Relaxed structures: Pmc21 InGaN2(010) [wurtzite (10-10)] on I4/mmm Ba4Sb2O(001)

3 cells of InGaN2(010) on 2 of Ba4Sb2O(001), with [001] along [010]; the film is strained by +4.8% and −3.6% in the plane and −0.6% along its normal. The learned potential PET-MAD placed the film on the substrate, for up to three pairs of terminations. DFT then relaxed up to 6 Å on each side of the interface, with the rest of the substrate held and the rest of the film rigid, and the same atoms of each slab alone.

The interface (24 Ba, 24 Ga, 24 In, 48 N, 6 O and 12 Sb atoms), relaxed in r2SCAN+rVV10:
138
Lattice="5.2513 0 0 0 10.5025 0 0 0 61.44" pbc="T T F"
Ba 0 0.003 6.836
Ba 0 5.254 6.836
Sb 2.627 2.626 7.403
Sb 2.627 7.878 7.403
O 0.005 0.003 9.472
O 0.005 5.254 9.472
Ba 2.623 0 9.82
Ba 0.003 2.629 9.823
Ba 2.623 5.251 9.82
Ba 0.003 7.88 9.823
Sb 2.626 2.626 12.457
Sb 2.626 7.877 12.457
Ba 0 0 13.057
Ba 0 5.251 13.057
Ba 2.626 2.626 15.956
Ba 2.626 7.877 15.956
Sb 0 0 16.556
Sb 0 5.251 16.556
Ba 2.626 0 19.065
Ba 0 2.626 19.065
O 2.626 2.626 19.065
Ba 2.626 5.251 19.065
Ba 0 7.877 19.065
O 2.626 7.877 19.065
Sb 0 0 21.573
Sb 0 5.251 21.573
Ba 2.626 2.626 22.173
Ba 2.626 7.877 22.173
Ba 0 0 25.072
Ba 0 5.251 25.072
Sb 2.626 2.626 25.672
Sb 2.626 7.877 25.672
O 5.249 5.266 27.857
O 5.248 10.482 27.857
Ba 5.249 2.624 28.021
Ba 2.621 5.288 28.12
Ba 2.622 10.464 28.116
Ba 0.006 7.875 28.195
Sb 2.611 2.62 30.485
Sb 2.663 7.876 30.848
Ba 5.198 0.267 31.342
Ba 5.198 4.963 31.35
In 2.39 2.626 33.388
N 0.235 2.628 33.532
In 2.406 6.215 33.53
In 2.406 9.539 33.532
N 0.265 6.09 33.602
N 0.265 9.665 33.601
N 3.095 0.866 34.443
N 3.095 4.386 34.443
Ga 5.064 7.877 34.423
Ga 5.04 0.929 34.483
Ga 5.04 4.325 34.486
N 3.145 7.877 34.602
N 0.478 0.885 36.274
Ga 2.401 0.88 36.287
N 0.478 4.368 36.277
Ga 2.401 4.372 36.287
N 0.494 7.878 36.256
Ga 2.411 7.877 36.372
N 2.9 2.626 37.153
N 2.902 6.107 37.182
N 2.902 9.647 37.182
In 5.059 2.626 37.282
In 5.064 6.132 37.26
In 5.065 9.624 37.259
In 2.438 2.624 39.3
In 2.438 6.125 39.3
In 2.438 9.626 39.3
N 0.276 2.629 39.379
N 0.276 6.13 39.379
N 0.276 9.63 39.379
Ga 5.039 0.875 40.248
Ga 5.039 4.376 40.248
Ga 5.039 7.877 40.248
N 3.113 0.874 40.323
N 3.113 4.375 40.323
N 3.113 7.875 40.323
N 0.488 0.875 42.05
N 0.488 4.376 42.05
N 0.488 7.877 42.05
Ga 2.414 0.875 42.126
Ga 2.414 4.375 42.126
Ga 2.414 7.876 42.126
N 2.902 2.629 42.995
N 2.902 6.13 42.995
N 2.902 9.631 42.995
In 5.064 2.627 43.075
In 5.064 6.128 43.075
In 5.064 9.628 43.075
In 2.438 2.624 45.114
In 2.438 6.125 45.114
In 2.438 9.626 45.114
N 0.276 2.629 45.193
N 0.276 6.13 45.193
N 0.276 9.63 45.193
N 3.113 0.874 46.137
Ga 5.039 0.875 46.062
N 3.113 4.375 46.137
Ga 5.039 4.376 46.062
N 3.113 7.875 46.137
Ga 5.039 7.877 46.062
N 0.488 0.875 47.864
Ga 2.414 0.875 47.94
N 0.488 4.376 47.864
Ga 2.414 4.375 47.94
N 0.488 7.877 47.864
Ga 2.414 7.876 47.94
N 2.902 2.629 48.809
N 2.902 6.13 48.809
N 2.902 9.631 48.809
In 5.064 2.627 48.889
In 5.064 6.128 48.889
In 5.064 9.628 48.889
In 2.452 2.624 50.935
In 2.452 6.125 50.935
In 2.452 9.626 50.935
N 0.288 2.626 51.003
N 0.288 6.127 51.003
N 0.288 9.627 51.003
Ga 5.031 0.875 51.816
Ga 5.031 4.376 51.816
Ga 5.031 7.877 51.816
N 3.114 0.875 51.946
N 3.114 4.375 51.946
N 3.114 7.876 51.946
N 0.504 0.873 53.651
N 0.504 4.374 53.651
N 0.504 7.874 53.651
Ga 2.429 0.874 53.813
Ga 2.429 4.375 53.813
Ga 2.429 7.876 53.813
In 4.919 2.623 54.461
In 4.919 6.124 54.461
In 4.919 9.625 54.461
N 2.869 2.625 54.611
N 2.869 6.126 54.611
N 2.869 9.627 54.611

The strained slab of Pmc21 InGaN2(010) [wurtzite (10-10)] alone (24 Ga, 24 In and 48 N atoms), relaxed in r2SCAN+rVV10:
96
Lattice="5.2513 0 0 0 10.5025 0 0 0 34.56" pbc="T T F"
N 0.24 2.626 6.783
N 0.24 6.127 6.783
N 0.24 9.628 6.783
In 2.3 2.626 6.884
In 2.3 6.127 6.883
In 2.3 9.627 6.884
Ga 5.049 0.875 7.561
Ga 5.049 4.376 7.561
Ga 5.049 7.877 7.561
N 3.123 0.875 7.715
N 3.123 4.376 7.715
N 3.123 7.877 7.715
N 0.478 0.876 9.431
N 0.478 4.377 9.431
N 0.478 7.877 9.431
Ga 2.395 0.875 9.543
Ga 2.395 4.376 9.543
Ga 2.395 7.877 9.543
N 2.904 2.626 10.368
In 5.069 2.626 10.434
N 2.903 6.127 10.368
In 5.069 6.127 10.434
N 2.904 9.627 10.368
In 5.069 9.628 10.434
In 2.431 2.626 12.485
In 2.431 6.126 12.485
In 2.431 9.627 12.485
N 0.269 2.63 12.564
N 0.269 6.131 12.564
N 0.269 9.631 12.564
Ga 5.032 0.876 13.434
Ga 5.032 4.377 13.434
Ga 5.032 7.878 13.434
N 3.106 0.875 13.509
N 3.106 4.376 13.509
N 3.106 7.876 13.509
N 0.481 0.877 15.235
N 0.481 4.377 15.235
N 0.481 7.878 15.235
Ga 2.407 0.876 15.311
Ga 2.407 4.377 15.311
Ga 2.407 7.877 15.311
N 2.895 2.63 16.181
N 2.895 6.131 16.181
N 2.895 9.632 16.181
In 5.057 2.628 16.26
In 5.057 6.129 16.26
In 5.057 9.63 16.26
In 2.431 2.626 18.299
In 2.431 6.126 18.299
In 2.431 9.627 18.299
N 0.269 2.63 18.378
N 0.269 6.131 18.378
N 0.269 9.631 18.378
Ga 5.032 0.876 19.248
Ga 5.032 4.377 19.248
Ga 5.032 7.878 19.248
N 3.106 0.875 19.323
N 3.106 4.376 19.323
N 3.106 7.876 19.323
N 0.481 0.877 21.049
N 0.481 4.377 21.049
N 0.481 7.878 21.049
Ga 2.407 0.876 21.125
Ga 2.407 4.377 21.125
Ga 2.407 7.877 21.125
N 2.895 2.63 21.995
N 2.895 6.131 21.995
N 2.895 9.632 21.995
In 5.057 2.628 22.074
In 5.057 6.129 22.074
In 5.057 9.63 22.074
In 2.445 2.625 24.12
In 2.445 6.126 24.12
In 2.445 9.627 24.12
N 0.281 2.627 24.189
N 0.281 6.128 24.189
N 0.281 9.629 24.189
Ga 5.024 0.876 25.002
Ga 5.024 4.377 25.002
Ga 5.024 7.878 25.002
N 3.107 0.876 25.131
N 3.107 4.377 25.131
N 3.107 7.877 25.131
N 0.497 0.874 26.836
N 0.497 4.375 26.836
N 0.497 7.875 26.836
Ga 2.422 0.875 26.998
Ga 2.422 4.376 26.998
Ga 2.422 7.877 26.998
In 4.912 2.624 27.646
In 4.912 6.125 27.646
In 4.912 9.626 27.646
N 2.862 2.626 27.796
N 2.862 6.127 27.796
N 2.862 9.628 27.796

The interface (24 Ba, 24 Ga, 24 In, 48 N, 6 O and 12 Sb atoms), relaxed in r2SCAN+rVV10:
138
Lattice="5.2513 0 0 0 10.5025 0 0 0 61.44" pbc="T T F"
Ba 0 0.003 6.679
Ba 0 5.254 6.679
Sb 2.627 2.626 7.246
Sb 2.627 7.878 7.246
O 0.005 0.003 9.315
O 0.005 5.254 9.315
Ba 2.623 0 9.663
Ba 0.003 2.629 9.666
Ba 2.623 5.251 9.663
Ba 0.003 7.88 9.666
Sb 2.626 2.626 12.3
Sb 2.626 7.877 12.3
Ba 0 0 12.9
Ba 0 5.251 12.9
Ba 2.626 2.626 15.799
Ba 2.626 7.877 15.799
Sb 0 0 16.399
Sb 0 5.251 16.399
Ba 2.626 0 18.907
Ba 0 2.626 18.907
O 2.626 2.626 18.907
Ba 2.626 5.251 18.907
Ba 0 7.877 18.907
O 2.626 7.877 18.907
Sb 0 0 21.416
Sb 0 5.251 21.416
Ba 2.626 2.626 22.015
Ba 2.626 7.877 22.015
Ba 0 0 24.915
Ba 0 5.251 24.915
Sb 2.626 2.626 25.514
Sb 2.626 7.877 25.514
O 5.247 5.251 27.642
O 5.251 0.001 27.808
Ba 0.005 7.845 27.946
Ba 2.621 0.006 27.974
Ba 0.005 2.66 27.96
Ba 2.623 5.25 27.954
Sb 2.639 2.682 30.55
Sb 2.635 7.824 30.531
Ba 5.168 10.482 30.951
Ba 5.199 5.266 31.229
Ga 2.261 3.478 33.248
Ga 2.26 7.097 33.239
N 0.376 3.61 33.315
N 0.373 6.973 33.306
N 0.409 0.038 33.401
Ga 2.228 0.042 33.72
N 2.85 5.29 34.065
N 2.837 1.788 34.239
N 2.838 8.794 34.229
In 4.99 1.865 34.277
In 4.992 8.714 34.282
In 4.994 5.294 34.425
In 2.369 5.292 36.262
N 0.193 1.798 36.43
In 2.351 1.813 36.38
N 0.195 8.786 36.432
In 2.353 8.772 36.376
N 0.224 5.293 36.504
Ga 4.964 0.042 37.279
Ga 4.966 3.536 37.301
Ga 4.966 7.049 37.302
N 3.033 0.04 37.362
N 3.037 3.568 37.354
N 3.037 7.017 37.353
N 0.413 0.041 39.09
N 0.413 3.542 39.09
N 0.413 7.042 39.09
Ga 2.339 0.04 39.166
Ga 2.339 3.541 39.166
Ga 2.339 7.042 39.166
N 2.827 1.794 40.035
N 2.827 5.295 40.035
N 2.827 8.796 40.035
In 4.989 1.792 40.114
In 4.989 5.293 40.114
In 4.989 8.794 40.114
N 0.201 1.794 42.233
In 2.363 1.79 42.154
N 0.201 5.295 42.233
In 2.363 5.29 42.154
N 0.201 8.796 42.233
In 2.363 8.791 42.154
Ga 4.964 0.04 43.102
Ga 4.964 3.541 43.102
Ga 4.964 7.042 43.102
N 3.038 0.039 43.177
N 3.038 3.54 43.177
N 3.038 7.04 43.177
N 0.413 0.041 44.904
N 0.413 3.542 44.904
N 0.413 7.042 44.904
Ga 2.339 0.04 44.98
Ga 2.339 3.541 44.98
Ga 2.339 7.042 44.98
N 2.827 1.794 45.849
N 2.827 5.295 45.849
N 2.827 8.796 45.849
In 4.989 1.792 45.928
In 4.989 5.293 45.928
In 4.989 8.794 45.928
N 0.201 1.794 48.047
In 2.363 1.79 47.968
N 0.201 5.295 48.047
In 2.363 5.29 47.968
N 0.201 8.796 48.047
In 2.363 8.791 47.968
Ga 4.964 0.04 48.916
Ga 4.964 3.541 48.916
Ga 4.964 7.042 48.916
N 3.038 0.039 48.991
N 3.038 3.54 48.991
N 3.038 7.04 48.991
N 0.421 0.038 50.717
N 0.421 3.539 50.717
N 0.421 7.04 50.717
Ga 2.351 0.039 50.805
Ga 2.351 3.539 50.805
Ga 2.351 7.04 50.805
N 2.819 1.789 51.664
In 4.973 1.789 51.691
N 2.819 5.29 51.664
In 4.973 5.29 51.691
N 2.819 8.791 51.664
In 4.973 8.79 51.691
In 2.389 1.787 53.849
In 2.389 5.288 53.849
In 2.389 8.789 53.849
N 0.249 1.788 53.862
N 0.249 5.289 53.862
N 0.249 8.79 53.862
Ga 4.824 0.037 54.419
Ga 4.824 3.538 54.419
Ga 4.824 7.038 54.419
N 3.048 0.037 54.758
N 3.048 3.538 54.758
N 3.048 7.039 54.758

The strained slab of Pmc21 InGaN2(010) [wurtzite (10-10)] alone (24 Ga, 24 In and 48 N atoms), relaxed in r2SCAN+rVV10:
96
Lattice="5.2513 0 0 0 10.5025 0 0 0 34.56" pbc="T T F"
N 0.413 0.043 6.561
N 0.413 3.544 6.561
N 0.413 7.045 6.561
Ga 2.189 0.043 6.903
Ga 2.189 3.544 6.903
Ga 2.189 7.045 6.903
N 2.865 1.794 7.469
In 5.004 1.794 7.464
N 2.865 5.295 7.469
In 5.004 5.294 7.464
N 2.865 8.796 7.469
In 5.004 8.795 7.464
In 2.345 1.794 9.632
In 2.345 5.295 9.632
In 2.345 8.796 9.632
N 0.194 1.795 9.661
N 0.194 5.295 9.661
N 0.194 8.796 9.661
Ga 4.976 0.044 10.515
Ga 4.976 3.545 10.515
Ga 4.976 7.046 10.515
N 3.045 0.044 10.606
N 3.044 3.545 10.606
N 3.045 7.046 10.606
N 0.411 0.045 12.33
N 0.411 3.545 12.33
N 0.411 7.046 12.33
Ga 2.337 0.044 12.406
Ga 2.337 3.545 12.406
Ga 2.337 7.045 12.406
N 2.825 1.798 13.275
N 2.825 5.299 13.275
N 2.825 8.8 13.275
In 4.987 1.796 13.355
In 4.987 5.297 13.355
In 4.987 8.797 13.355
In 2.361 1.794 15.394
In 2.361 5.294 15.394
In 2.361 8.795 15.394
N 0.2 1.798 15.473
N 0.2 5.299 15.473
N 0.2 8.799 15.473
Ga 4.963 0.044 16.343
Ga 4.963 3.545 16.343
Ga 4.963 7.046 16.343
N 3.037 0.043 16.417
N 3.037 3.544 16.417
N 3.037 7.044 16.417
N 0.411 0.045 18.144
N 0.411 3.545 18.144
N 0.411 7.046 18.144
Ga 2.337 0.044 18.22
Ga 2.337 3.545 18.22
Ga 2.337 7.045 18.22
N 2.825 1.798 19.089
N 2.825 5.299 19.089
N 2.825 8.8 19.089
In 4.987 1.796 19.169
In 4.987 5.297 19.169
In 4.987 8.797 19.169
In 2.361 1.794 21.208
In 2.361 5.294 21.208
In 2.361 8.795 21.208
N 0.2 1.798 21.287
N 0.2 5.299 21.287
N 0.2 8.799 21.287
N 3.037 0.043 22.231
Ga 4.963 0.044 22.157
N 3.037 3.544 22.231
Ga 4.963 3.545 22.157
N 3.037 7.044 22.231
Ga 4.963 7.046 22.157
N 0.419 0.042 23.957
Ga 2.35 0.043 24.045
N 0.419 3.543 23.957
Ga 2.35 3.543 24.045
N 0.419 7.044 23.957
Ga 2.35 7.044 24.045
N 2.817 1.793 24.904
In 4.972 1.793 24.931
N 2.817 5.294 24.904
In 4.972 5.293 24.931
N 2.817 8.795 24.904
In 4.972 8.794 24.931
N 0.247 1.792 27.102
In 2.387 1.791 27.089
N 0.247 5.293 27.102
In 2.387 5.292 27.089
N 0.247 8.794 27.102
In 2.387 8.793 27.089
Ga 4.823 0.041 27.66
Ga 4.823 3.542 27.66
Ga 4.823 7.042 27.66
N 3.046 0.041 27.999
N 3.046 3.542 27.999
N 3.046 7.043 27.999
